Relaxed structures: Pcca BiGaO3(100) on Pmc21 ScAlN2(010) [wurtzite (10-10)]

1 cell of BiGaO3(100) on 3 of ScAlN2(010), with [010] along [001]; the film is strained by +0.9% and −4.1% in the plane and +2.0% along its normal. The learned potential PET-MAD placed the film on the substrate, for up to three pairs of terminations. DFT then relaxed up to 6 Å on each side of the interface, with the rest of the substrate held and the rest of the film rigid, and the same atoms of each slab alone.

The interface (24 Al, 14 Bi, 14 Ga, 48 N, 42 O and 24 Sc atoms), relaxed in r2SCAN+rVV10:
166
Lattice="0 4.9339 0 -9.9652 0 0 0 0 56" pbc="T T F"
N -6.65 2.862 7.041
N -3.328 2.862 7.041
N -0.006 2.862 7.041
Sc -6.649 4.903 7.016
Sc -3.328 4.903 7.016
Sc -0.006 4.903 7.016
Al -8.311 2.433 7.878
Al -4.989 2.433 7.878
Al -1.668 2.433 7.878
N -8.311 0.511 8.023
N -4.989 0.511 8.023
N -1.667 0.511 8.023
N -8.31 2.97 9.693
N -4.988 2.97 9.693
N -1.666 2.97 9.693
Al -8.309 4.844 9.812
Al -4.988 4.844 9.812
Al -1.666 4.844 9.812
N -6.648 0.309 10.718
N -3.326 0.309 10.718
N -0.005 0.309 10.718
Sc -6.647 2.473 10.765
Sc -3.325 2.473 10.765
Sc -0.004 2.473 10.765
Sc -6.644 0.003 12.834
Sc -3.322 0.003 12.834
Sc 0 0.003 12.834
N -6.644 2.775 12.882
N -3.322 2.775 12.882
N 0 2.775 12.882
Al -8.304 2.375 13.809
Al -4.983 2.375 13.809
Al -1.661 2.375 13.809
N -8.304 0.497 13.928
N -4.983 0.497 13.928
N -1.661 0.497 13.928
N -8.304 2.964 15.58
N -4.983 2.964 15.58
N -1.661 2.964 15.58
Al -8.304 4.842 15.699
Al -4.983 4.842 15.699
Al -1.661 4.842 15.699
N -6.644 0.308 16.626
N -3.322 0.308 16.626
N 0 0.308 16.626
Sc -6.644 2.47 16.674
Sc -3.322 2.47 16.674
Sc 0 2.47 16.674
Sc -6.644 0.003 18.75
Sc -3.322 0.003 18.75
Sc 0 0.003 18.75
N -6.644 2.775 18.797
N -3.322 2.775 18.797
N 0 2.775 18.797
Al -8.304 2.375 19.725
Al -4.983 2.375 19.725
Al -1.661 2.375 19.725
N -8.304 0.497 19.843
N -4.983 0.497 19.843
N -1.661 0.497 19.843
N -8.304 2.964 21.496
N -4.983 2.964 21.496
N -1.661 2.964 21.496
Al -8.304 4.842 21.615
Al -4.983 4.842 21.615
Al -1.661 4.842 21.615
N -6.644 0.308 22.542
N -3.322 0.308 22.542
N 0 0.308 22.542
Sc -6.644 2.47 22.59
Sc -3.322 2.47 22.59
Sc 0 2.47 22.59
Sc -6.644 0.005 24.645
Sc -3.307 0.004 24.669
Sc -0.014 0.006 24.666
N -6.652 2.783 24.687
N -3.309 2.778 24.694
N -0.005 2.781 24.718
Al -8.292 2.382 25.644
Al -4.989 2.378 25.593
Al -1.667 2.38 25.641
N -8.315 0.5 25.716
N -4.973 0.501 25.719
N -1.658 0.499 25.811
N -5.008 2.984 27.331
N -8.27 2.97 27.428
N -1.69 2.957 27.416
Al -8.242 4.864 27.49
Al -5.069 4.869 27.507
Al -1.645 4.829 27.581
N -6.67 0.443 28.385
N -9.895 0.277 28.496
N -3.384 0.295 28.473
Sc -9.953 2.473 28.453
Sc -3.368 2.479 28.504
Sc -6.537 2.533 28.551
O -5.108 3.181 30.117
O -2.47 2.665 30.32
O -9.47 2.383 30.484
Bi -8.855 0.276 30.648
Bi -3.542 4.805 30.677
Ga -1.05 2.783 31.452
O -0.76 4.628 31.541
O -5.38 0.766 31.785
Ga -5.553 2.565 31.792
O -7.058 3.207 32.605
O -8.957 1.125 33.039
O -4.321 3.408 32.981
O -1.589 2.216 33.084
Bi -0.68 0.166 33.899
Ga -8.124 2.474 33.947
Bi -5.769 4.915 33.901
Ga -3.143 2.502 34.075
O -3.904 0.917 34.569
O -9.056 3.806 34.782
O -7.047 1.782 35.307
O -2.322 3.2 35.555
O -5.129 3.822 35.849
O -0.16 1.168 35.851
Bi -8.49 0.023 36.715
Bi -3.508 0.02 36.716
Ga -6.053 2.497 36.711
Ga -1.071 2.495 36.721
O -5.149 1.161 37.575
O -0.151 3.825 37.58
O -2.118 1.825 38.118
O -7.131 3.184 38.078
O -9.103 1.179 38.609
O -4.118 3.829 38.61
Bi -5.748 0.048 39.477
Bi -0.766 0.048 39.473
Ga -8.182 2.507 39.469
Ga -3.2 2.508 39.483
O -4.117 1.175 40.34
O -9.095 3.837 40.337
O -7.102 1.825 40.835
O -2.15 3.183 40.875
O -0.16 1.168 41.37
O -5.129 3.822 41.368
Bi -8.49 0.023 42.235
Bi -3.508 0.02 42.236
Ga -6.053 2.497 42.23
Ga -1.071 2.495 42.24
O -5.149 1.161 43.095
O -0.151 3.825 43.099
O -2.226 1.768 43.499
O -7.087 3.234 43.581
O -9.02 1.134 44.168
O -3.909 4.029 44.277
Ga -3.083 2.534 44.938
Ga -8.067 2.464 44.961
Bi -5.651 0.084 45.063
Bi -0.72 4.927 45.071
O -4.303 1.56 45.897
O -8.962 3.794 45.863
O -1.724 3 46.071
O -6.963 1.896 46.324
O -0.054 0.904 47.068
Ga -5.409 2.359 47.219
O -4.969 4.138 47.195
Ga -1.232 2.21 47.676
Bi -8.696 4.449 47.879
O -2.694 1.486 48.436
O -0.222 3.329 48.691
O -5.481 1.573 48.849
Bi -4.07 0.092 48.973

The strained slab of Pcca BiGaO3(100) alone (14 Bi, 14 Ga and 42 O atoms), relaxed in r2SCAN+rVV10:
70
Lattice="0 4.9339 0 -9.9652 0 0 0 0 32" pbc="T T F"
Bi -4.059 4.906 6.522
O -5.481 3.437 6.624
O -0.225 1.649 6.81
O -2.7 3.49 7.049
Bi -8.688 0.539 7.62
Ga -1.23 2.78 7.815
O -4.989 0.864 8.289
Ga -5.436 2.646 8.252
O -0.05 4.083 8.422
O -7.014 3.1 9.103
O -1.733 2.005 9.422
O -8.969 1.188 9.63
O -4.328 3.429 9.58
Bi -0.73 0.068 10.419
Bi -5.656 4.926 10.415
Ga -8.073 2.538 10.501
Ga -3.104 2.465 10.542
O -3.917 0.957 11.187
O -9.042 3.841 11.319
O -7.059 1.775 11.852
O -2.254 3.217 11.994
O -0.169 1.173 12.375
O -5.138 3.827 12.372
Bi -8.5 0.028 13.239
Bi -3.517 0.025 13.24
Ga -6.063 2.503 13.235
Ga -1.08 2.5 13.245
O -5.159 1.167 14.099
O -0.161 3.83 14.104
O -2.127 1.83 14.642
O -7.14 3.189 14.602
O -9.112 1.184 15.133
O -4.128 3.834 15.133
Bi -5.758 0.054 16.001
Bi -0.775 0.054 15.997
Ga -8.191 2.513 15.993
Ga -3.209 2.513 16.006
O -4.127 1.181 16.863
O -9.104 3.842 16.86
O -7.111 1.83 17.359
O -2.16 3.188 17.399
O -0.169 1.173 17.894
O -5.138 3.827 17.892
Bi -8.5 0.028 18.759
Bi -3.517 0.025 18.759
Ga -6.063 2.503 18.754
Ga -1.08 2.5 18.764
O -5.159 1.167 19.619
O -0.161 3.83 19.623
O -2.235 1.773 20.023
O -7.096 3.239 20.105
O -9.029 1.14 20.692
O -3.919 4.035 20.801
Ga -8.076 2.47 21.484
Ga -3.093 2.539 21.461
Bi -5.66 0.09 21.587
Bi -0.73 4.933 21.595
O -4.312 1.566 22.421
O -8.972 3.8 22.387
O -1.734 3.005 22.595
O -6.973 1.902 22.848
O -0.064 0.91 23.592
Ga -5.418 2.364 23.743
O -4.978 4.143 23.719
Ga -1.241 2.216 24.2
Bi -8.706 4.454 24.403
O -2.704 1.491 24.96
O -0.232 3.334 25.215
O -5.49 1.578 25.372
Bi -4.08 0.098 25.497
